Relaxed point defects in AlBe3N3 (P63/mmc)

Each is one defect in a periodic cell, named by the atoms that it adds and removes. Nearby atoms may have rearranged, and its site needn't be the most stable one. Unless it was free, the lattice is the bulk crystal's, which may come from another functional.

One N vacancy (Al18Be54N53, net moment 1 μB), relaxed in r2SCAN:
125
Lattice="-8.5167 0 0 4.2584 -7.3757 0 0 0 14.4375" pbc="T T T"
Al -4.258 -7.374 0.005
Al -5.676 -4.918 0.005
Al -2.84 -4.918 0.005
Al 0 -4.916 0.007
Al -1.419 -2.459 0.007
Al 1.419 -2.459 0.007
N -2.836 -6.558 1.183
N 0 -6.558 1.184
N 2.836 -6.558 1.183
N -4.258 -4.094 1.183
N -1.42 -4.098 1.189
N 1.42 -4.098 1.189
N -5.676 -1.638 1.184
N -2.84 -1.638 1.184
N 0 -1.638 1.189
Be -4.258 -5.737 1.943
Be -1.428 -5.741 1.936
Be 1.428 -5.741 1.936
Be -5.67 -3.283 1.936
Be -2.847 -3.283 1.936
Be 0 -3.278 1.937
Be -7.098 -0.81 1.936
Be -4.258 -0.82 1.928
Be -1.419 -0.81 1.936
Be -2.836 -6.558 3.643
Be 0 -6.556 3.578
Be 2.836 -6.558 3.643
N -4.258 -5.737 3.602
N -1.416 -5.735 3.599
N 1.416 -5.735 3.599
Be -4.258 -4.094 3.643
Be -1.419 -4.097 3.59
Be 1.419 -4.097 3.59
N -5.681 -3.276 3.599
N -2.836 -3.276 3.599
N 0 -3.278 3.604
Be -5.678 -1.639 3.578
Be -2.839 -1.639 3.578
Be 0 -1.64 3.59
N -7.097 -0.824 3.599
N -4.258 -0.82 3.601
N -1.42 -0.824 3.599
Be -4.258 -5.737 5.26
Be -1.405 -5.736 5.265
Be 1.405 -5.736 5.265
Be -5.686 -3.265 5.265
Be -2.831 -3.265 5.265
Be 0 -3.278 5.272
Be -7.09 -0.833 5.265
Be -4.258 -0.82 5.27
Be -1.427 -0.833 5.265
N -2.818 -6.569 5.967
N 0 -6.555 6.036
N 2.818 -6.569 5.967
N -4.258 -4.073 5.967
N -1.42 -4.098 6.031
N 1.42 -4.098 6.031
N -5.679 -1.64 6.036
N -2.838 -1.64 6.036
N 0 -1.639 6.031
Al -1.422 -7.374 7.204
Al 1.422 -7.374 7.204
Al -4.258 -7.342 7.176
Al -5.648 -4.934 7.176
Al -2.868 -4.934 7.176
Al 0 -4.911 7.217
Al -4.258 -2.461 7.204
Al -1.415 -2.461 7.217
Al 1.415 -2.461 7.217
N -1.446 -5.742 8.398
N 1.446 -5.742 8.398
N -5.66 -3.298 8.398
N -2.857 -3.298 8.398
N 0 -3.278 8.412
N -7.105 -0.794 8.398
N -4.258 -0.82 8.409
N -1.411 -0.794 8.398
Be -2.758 -6.603 9.223
Be 0 -6.572 9.174
Be 2.758 -6.603 9.223
Be -1.45 -4.115 9.16
Be 1.45 -4.115 9.16
Be -4.258 -4.004 9.223
Be -5.664 -1.631 9.174
Be -2.853 -1.631 9.174
Be 0 -1.604 9.16
Be -4.258 -5.737 10.608
N 0 -6.556 10.84
N -1.419 -4.098 10.834
N 1.419 -4.098 10.834
Be 0 -3.278 10.784
N -5.678 -1.639 10.84
N -2.839 -1.639 10.84
N 0 -1.639 10.834
N -2.822 -6.566 10.855
N 2.822 -6.566 10.855
Be -1.416 -5.734 10.892
Be 1.416 -5.734 10.892
N -4.258 -4.078 10.855
Be -5.681 -3.276 10.892
Be -2.835 -3.276 10.892
Be -7.098 -0.824 10.892
Be -4.258 -0.82 10.872
Be -1.419 -0.824 10.892
Be 0 -6.556 12.512
Be -2.872 -6.537 12.502
Be 2.872 -6.537 12.502
Be -4.258 -4.135 12.502
Be -1.406 -4.09 12.508
Be 1.406 -4.09 12.508
Be 0 -1.655 12.508
Be -5.678 -1.639 12.512
Be -2.839 -1.639 12.512
N -4.258 -0.82 13.248
N -4.258 -5.737 13.283
N -1.418 -5.733 13.25
N 1.418 -5.733 13.25
N -5.682 -3.278 13.25
N -2.835 -3.278 13.25
N 0 -3.278 13.263
N -7.1 -0.823 13.25
N -1.417 -0.823 13.25
Al -1.424 -7.373 14.434
Al 1.424 -7.373 14.434
Al -4.258 -2.463 14.434
